Relaxed surfaces of CaTiB2O6 (R-3)

Miller indices refer to the conventional cell with roughly a = 4.8 Å, c = 15.8 Å. A slab's termination, or an adsorbate's site, needn't be the most stable one. Unless it was free, the lattice is the bulk crystal's, which may come from another functional.

A (10-14) slab with H2O added as an adsorbate (12 B, 6 Ca, 2 H, 37 O and 6 Ti atoms), relaxed in r2SCAN with the first 20 atoms held:
63
Lattice="4.8166 7.6144 0 -4.8166 7.6144 0 0 0 22.6792" pbc="T T F"
O -0.376 6.97 6.475
O -0.378 14.586 6.476
O 1.051 3.347 6.636
O 1.052 10.962 6.636
B 0.072 0.443 7.074
O -1.254 3.903 7.106
Ca -2.376 6.1 7.127
Ca 2.441 6.101 7.129
B 0.073 8.057 7.072
O -1.254 11.518 7.107
O -3.348 8.325 7.163
O 1.469 8.325 7.162
B 0.097 4.038 7.331
B 0.097 11.653 7.331
Ti -2.391 9.954 7.453
Ti 2.425 9.954 7.453
O -0.765 1.347 7.778
O -0.766 8.96 7.774
O 0.542 4.932 8.29
O 0.542 12.547 8.291
O -2.864 10.209 9.223
O 1.882 10.197 9.214
O -1.563 6.304 9.437
O 3.227 6.343 9.377
O -3.764 6.995 9.988
O 1.015 7.001 10.029
B 2.414 11.185 10.046
Ca 0.042 1.503 10.06
O -1.045 3.642 10.15
Ti -0.019 5.315 10.081
B 2.369 7.097 10.111
Ca -0.095 9.117 10.144
B -2.369 11.206 10.073
Ti 0.015 12.99 10.06
B -2.401 7.093 10.201
O -1.019 11.301 10.204
O 1.587 4.345 10.797
O 1.572 11.967 10.775
O 2.884 8.106 10.945
O -1.913 8.015 11.067
O -0.563 13.418 11.87
O -0.483 5.582 11.978
O 0.744 1.699 12.264
O 0.849 9.389 12.497
Ti 2.415 8.348 12.71
B -0.03 6.562 12.835
B -0.077 14.285 12.833
Ca 2.572 4.583 12.933
O -1.423 9.982 12.901
O -1.411 2.443 13.004
Ca -2.542 4.601 12.974
O 1.333 6.755 13.002
B -0.034 2.479 13.053
O -3.55 6.722 13.071
Ti -2.4 8.337 13.052
B -0.071 10.279 13.101
O -0.946 7.271 13.553
O 3.821 7.403 13.551
O 0.281 11.41 13.696
O 0.589 3.389 13.955
H 1.127 2.764 14.516
O -3 8.842 14.781
H -3.63 8.233 15.177

A (10-14) slab with H2O added as an adsorbate (12 B, 6 Ca, 2 H, 37 O and 6 Ti atoms), relaxed in r2SCAN with the first 20 atoms held:
63
Lattice="4.8166 7.6144 0 -4.8166 7.6144 0 0 0 22.6792" pbc="T T F"
O -0.376 6.97 6.475
O -0.378 14.586 6.476
O 1.051 3.347 6.636
O 1.052 10.962 6.636
B 0.072 0.443 7.074
O -1.254 3.903 7.106
Ca -2.376 6.1 7.127
Ca 2.441 6.101 7.129
B 0.073 8.057 7.072
O -1.254 11.518 7.107
O -3.348 8.325 7.163
O 1.469 8.325 7.162
B 0.097 4.038 7.331
B 0.097 11.653 7.331
Ti -2.391 9.954 7.453
Ti 2.425 9.954 7.453
O -0.765 1.347 7.778
O -0.766 8.96 7.774
O 0.542 4.932 8.29
O 0.542 12.547 8.291
O -2.876 10.204 9.222
O 1.898 10.202 9.219
O -1.57 6.309 9.414
O 3.229 6.323 9.379
O -3.775 6.996 9.993
O 1.022 7.005 10.012
Ca 0.017 1.511 10.059
Ti -0.006 5.321 10.085
B 2.377 7.085 10.111
Ca -0.05 9.126 10.118
B -2.374 11.2 10.068
B 2.421 11.194 10.055
Ti 0.004 12.968 10.078
O -1.04 3.654 10.16
B -2.417 7.08 10.163
O -1.021 11.284 10.19
O 1.587 4.349 10.789
O 1.576 11.968 10.786
O 2.897 8.084 10.946
O -1.916 8.027 11.029
O -0.489 5.645 11.944
O -0.567 13.377 11.888
O 0.76 1.688 12.254
O 0.832 9.362 12.441
Ti 2.428 8.356 12.711
B -0.043 6.597 12.841
B -0.084 14.257 12.839
Ti -2.411 8.337 12.875
O -1.424 9.973 12.928
O -1.412 2.401 12.974
B -0.006 2.547 13.049
Ca -2.49 4.575 13.002
Ca 2.432 4.557 12.999
O 1.312 6.771 13.042
O -3.548 6.726 13.066
B -0.052 10.254 13.1
O -0.99 7.303 13.529
O 3.826 7.383 13.561
O 0.35 11.347 13.722
O 0.576 3.452 13.852
H 1.308 2.188 14.688
O -3.121 8.883 14.825
H -3.873 8.314 15.039

A (10-14) slab with NH3 added as an adsorbate (12 B, 6 Ca, 3 H, 1 N, 36 O and 6 Ti atoms), relaxed in r2SCAN with the first 20 atoms held:
64
Lattice="4.8166 7.6144 0 -4.8166 7.6144 0 0 0 22.6792" pbc="T T F"
O -0.376 6.97 6.475
O -0.378 14.586 6.476
O 1.051 3.347 6.636
O 1.052 10.962 6.636
B 0.072 0.443 7.074
O -1.254 3.903 7.106
Ca -2.376 6.1 7.127
Ca 2.441 6.101 7.129
B 0.073 8.057 7.072
O -1.254 11.518 7.107
O -3.348 8.325 7.163
O 1.469 8.325 7.162
B 0.097 4.038 7.331
B 0.097 11.653 7.331
Ti -2.391 9.954 7.453
Ti 2.425 9.954 7.453
O -0.765 1.347 7.778
O -0.766 8.96 7.774
O 0.542 4.932 8.29
O 0.542 12.547 8.291
O -2.897 10.228 9.222
O 1.927 10.195 9.222
O -1.591 6.226 9.369
O 3.224 6.349 9.399
O -3.777 7.013 9.917
Ca -0.025 1.504 10.02
O 1.004 7.013 10.019
B -2.421 7.058 10.035
Ti 0.001 12.975 10.047
B 2.355 7.091 10.135
Ca 0.016 9.165 10.114
B -2.388 11.216 10.064
B 2.437 11.191 10.061
O -1.032 3.631 10.214
Ti -0.016 5.332 10.181
O -1.03 11.311 10.176
O 1.599 4.363 10.821
O -1.888 8.065 10.828
O 1.566 11.96 10.768
O 2.858 8.071 11.006
O -0.453 13.438 11.866
O -0.508 5.662 11.982
O 0.731 1.642 12.24
O 0.863 9.428 12.507
Ti -2.34 8.337 12.602
Ti 2.374 8.274 12.782
O -1.458 10.029 12.782
B -0.004 14.31 12.845
Ca -2.539 4.508 12.972
Ca 2.655 4.625 12.954
O -1.39 2.376 13.119
B -0.015 2.427 13.066
O -3.465 6.789 13.08
B -0.098 10.289 13.071
B -0.115 6.416 13.203
O 1.329 6.744 13.166
O -0.943 7.587 13.367
O 3.857 7.358 13.564
O 0.208 11.413 13.711
O 0.696 3.349 13.83
H 0.069 4.023 14.229
N -0.478 5.548 14.496
H -1.246 6.026 14.96
H 0.266 5.632 15.184

A (10-14) slab with NH3 added as an adsorbate (12 B, 6 Ca, 3 H, 1 N, 36 O and 6 Ti atoms), relaxed in r2SCAN with the first 20 atoms held:
64
Lattice="4.8166 7.6144 0 -4.8166 7.6144 0 0 0 22.6792" pbc="T T F"
O -0.376 6.97 6.475
O -0.378 14.586 6.476
O 1.051 3.347 6.636
O 1.052 10.962 6.636
B 0.072 0.443 7.074
O -1.254 3.903 7.106
Ca -2.376 6.1 7.127
Ca 2.441 6.101 7.129
B 0.073 8.057 7.072
O -1.254 11.518 7.107
O -3.348 8.325 7.163
O 1.469 8.325 7.162
B 0.097 4.038 7.331
B 0.097 11.653 7.331
Ti -2.391 9.954 7.453
Ti 2.425 9.954 7.453
O -0.765 1.347 7.778
O -0.766 8.96 7.774
O 0.542 4.932 8.29
O 0.542 12.547 8.291
O -2.895 10.209 9.224
O 1.916 10.208 9.22
O -1.586 6.266 9.367
O 3.222 6.335 9.39
O -3.782 7.009 9.959
O 1.011 7.011 10.013
Ca -0.013 1.518 10.063
Ti 0.002 5.315 10.104
B -2.427 7.052 10.079
B 2.366 7.093 10.124
Ca -0.001 9.158 10.104
B -2.386 11.2 10.071
B 2.424 11.204 10.066
Ti -0.005 12.96 10.075
O -1.037 3.653 10.186
O -1.031 11.284 10.183
O 1.584 4.349 10.804
O 1.565 11.969 10.783
O -1.896 8.03 10.921
O 2.873 8.094 10.967
O -0.529 5.691 11.923
O -0.538 13.392 11.869
O 0.752 1.65 12.32
O 0.809 9.399 12.467
Ti -2.431 8.292 12.675
Ti 2.408 8.357 12.745
B -0.084 6.626 12.84
B -0.099 14.265 12.847
O -1.498 9.919 12.906
O -1.408 2.362 13.064
B 0.003 2.55 13.118
Ca -2.577 4.539 13.096
Ca 2.475 4.56 13.059
O -3.567 6.763 13.089
O 1.268 6.785 13.064
B -0.136 10.242 13.094
O -1.025 7.355 13.517
O 3.767 7.33 13.56
O 0.172 11.37 13.713
O 0.588 3.527 13.794
H -0.619 4.357 15.054
N -1.498 4.832 15.294
H -1.286 5.803 15.489
H -1.868 4.419 16.14

A (10-14) slab with NH3 added as an adsorbate (12 B, 6 Ca, 3 H, 1 N, 36 O and 6 Ti atoms), relaxed in r2SCAN with the first 20 atoms held:
64
Lattice="4.8166 7.6144 0 -4.8166 7.6144 0 0 0 22.6792" pbc="T T F"
O -0.376 6.97 6.475
O -0.378 14.586 6.476
O 1.051 3.347 6.636
O 1.052 10.962 6.636
B 0.072 0.443 7.074
O -1.254 3.903 7.106
Ca -2.376 6.1 7.127
Ca 2.441 6.101 7.129
B 0.073 8.057 7.072
O -1.254 11.518 7.107
O -3.348 8.325 7.163
O 1.469 8.325 7.162
B 0.097 4.038 7.331
B 0.097 11.653 7.331
Ti -2.391 9.954 7.453
Ti 2.425 9.954 7.453
O -0.765 1.347 7.778
O -0.766 8.96 7.774
O 0.542 4.932 8.29
O 0.542 12.547 8.291
O -2.887 10.204 9.219
O 1.905 10.201 9.22
O -1.578 6.32 9.414
O 3.231 6.317 9.376
O -3.785 6.999 10.004
O 1.028 7.01 10.006
Ca 0.022 1.522 10.086
Ti -0.013 5.335 10.081
B 2.383 7.083 10.107
Ca -0.046 9.127 10.115
B -2.381 11.201 10.06
B 2.421 11.192 10.06
Ti 0.003 12.961 10.078
O -1.04 3.657 10.178
B -2.425 7.091 10.163
O -1.029 11.279 10.18
O 1.578 4.349 10.78
O 1.571 11.962 10.788
O -1.929 8.051 11.019
O 2.909 8.072 10.951
O -0.502 5.692 11.924
O -0.58 13.339 11.889
O 0.769 1.713 12.339
O 0.82 9.34 12.423
Ti 2.423 8.336 12.715
B -0.087 14.227 12.829
B -0.061 6.612 12.857
Ti -2.43 8.344 12.873
O -1.436 2.368 13.009
Ca -2.454 4.566 12.999
Ca 2.383 4.559 12.977
O -3.549 6.71 13.026
O -1.417 9.977 12.976
B -0.036 2.589 13.092
O 1.295 6.768 13.069
B -0.034 10.238 13.116
O -1.007 7.299 13.566
O 3.82 7.348 13.554
O 0.474 3.588 13.807
O 0.411 11.305 13.757
N -3.11 8.761 14.947
H -3.447 9.725 14.982
H -3.884 8.143 15.171
H -2.368 8.629 15.623

A (10-14) slab (12 B, 6 Ca, 36 O and 6 Ti atoms), relaxed in r2SCAN with the first 20 atoms held:
60
Lattice="4.8166 7.6144 0 -4.8166 7.6144 0 0 0 22.6792" pbc="T T F"
O -0.376 6.97 6.475
O -0.378 14.586 6.476
O 1.051 3.347 6.636
O 1.052 10.962 6.636
B 0.072 0.443 7.074
O -1.254 3.903 7.106
Ca -2.376 6.1 7.127
Ca 2.441 6.101 7.129
B 0.073 8.057 7.072
O -1.254 11.518 7.107
O -3.348 8.325 7.163
O 1.469 8.325 7.162
B 0.097 4.038 7.331
B 0.097 11.653 7.331
Ti -2.391 9.954 7.453
Ti 2.425 9.954 7.453
O -0.765 1.347 7.778
O -0.766 8.96 7.774
O 0.542 4.932 8.29
O 0.542 12.547 8.291
O -2.9 10.209 9.222
O 1.915 10.21 9.221
O -1.587 6.31 9.381
O 3.23 6.308 9.381
O -3.793 7.007 9.993
O 1.024 7.006 9.991
Ca -0.003 1.524 10.093
Ti -0.004 5.331 10.086
B -2.438 7.076 10.109
B 2.38 7.076 10.108
Ca -0.005 9.137 10.089
B -2.387 11.2 10.068
B 2.429 11.2 10.068
Ti -0.003 12.945 10.088
O -1.033 3.655 10.183
O -1.032 11.27 10.185
O 1.579 4.351 10.796
O 1.579 11.967 10.796
O -1.926 8.067 10.957
O 2.892 8.066 10.955
O -0.55 5.73 11.883
O -0.55 13.343 11.885
O 0.759 1.703 12.409
O 0.758 9.314 12.406
Ti -2.433 8.321 12.726
Ti 2.383 8.321 12.724
B -0.106 6.621 12.844
B -0.106 14.236 12.845
O -1.478 2.336 13.012
Ca 2.366 4.561 13.049
O -1.476 9.951 13.015
B -0.083 2.606 13.106
Ca -2.447 4.562 13.05
O -3.571 6.758 13.07
O 1.246 6.756 13.07
B -0.08 10.218 13.106
O -1.06 7.312 13.54
O 3.757 7.313 13.541
O 0.361 3.696 13.702
O 0.37 11.306 13.702
